Relaxed structures from a DFT study of anatase TiO2 with 1 Zr for Ti in 8 formula units; (001) film at +2% biaxial strain

They can include metastable forms, forms that only their symmetry keeps from distorting, and reference structures, such as a clean host or a free molecule. Many lattices were held, and may come from another functional. Learned potentials proposed many of the starting structures, and made any amorphous part.

A crystal, started in the anatase structure (Ti7ZrO16), relaxed in r2SCAN+rVV10 while clamped as a (001) film:
{"group": "P2", "cell": {"a": 5.483, "b": 5.483, "c": 9.446, "beta": 90.29}, "sites": [["O", "2e", 0.0014, 0.0062, 0.2226], ["O", "2e", 0.003, 0.5079, 0.2934], ["O", "2e", 0.2507, 0.7549, 0.5364], ["O", "2e", 0.252, 0.2574, 0.4636], ["O", "2e", 0.2585, 0.7517, 0.9512], ["O", "2e", 0.2597, 0.2699, 0.0488], ["O", "2e", 0.497, 0.0095, 0.7066], ["O", "2e", 0.4973, 0.5094, 0.7834], ["Ti", "1b", 0, 0.4925, 0.5], ["Ti", "1c", 0.5, 0.5124, 0], ["Ti", "1d", 0.5, 0.9941, 0.5], ["Ti", "2e", 0.2373, 0.7651, 0.7417], ["Ti", "2e", 0.2691, 0.2717, 0.2575], ["Zr", "1a", 0, 0.0119, 0]]}

A crystal, started in the anatase structure (Ti7ZrO16), relaxed in LDA while clamped as a (001) film:
{"group": "P2", "cell": {"a": 5.436, "b": 5.436, "c": 9.368, "beta": 90.23}, "sites": [["O", "2e", 0.0011, 0.0073, 0.2229], ["O", "2e", 0.0021, 0.508, 0.2931], ["O", "2e", 0.2507, 0.7553, 0.5359], ["O", "2e", 0.252, 0.2579, 0.464], ["O", "2e", 0.2587, 0.751, 0.9511], ["O", "2e", 0.2595, 0.2692, 0.0487], ["O", "2e", 0.498, 0.009, 0.7069], ["O", "2e", 0.498, 0.5093, 0.7835], ["Ti", "1b", 0, 0.4987, 0.5], ["Ti", "1c", 0.5, 0.5109, 0], ["Ti", "1d", 0.5, 0.9995, 0.5], ["Ti", "2e", 0.2421, 0.763, 0.7419], ["Ti", "2e", 0.2639, 0.2691, 0.2576], ["Zr", "1a", 0, 0.0107, 0]]}

A crystal, started in the anatase structure (Ti7ZrO16), loosely relaxed in PBEsol while clamped as a (001) film:
{"group": "P2", "cell": {"a": 5.475, "b": 5.475, "c": 9.459, "beta": 90.25}, "sites": [["O", "2e", 0.001, 0.9966, 0.222], ["O", "2e", 0.0027, 0.4984, 0.2937], ["O", "2e", 0.2507, 0.7458, 0.5366], ["O", "2e", 0.2519, 0.2482, 0.4633], ["O", "2e", 0.2585, 0.7419, 0.9508], ["O", "2e", 0.2595, 0.2599, 0.0491], ["O", "2e", 0.4973, 0.0001, 0.7063], ["O", "2e", 0.4976, 0.4998, 0.7839], ["Ti", "1b", 0, 0.4837, 0.5], ["Ti", "1c", 0.5, 0.5022, 0], ["Ti", "1d", 0.5, 0.9852, 0.5], ["Ti", "2e", 0.2374, 0.7562, 0.7417], ["Ti", "2e", 0.2687, 0.2625, 0.2575], ["Zr", "1a", 0, 0.0017, 0]]}
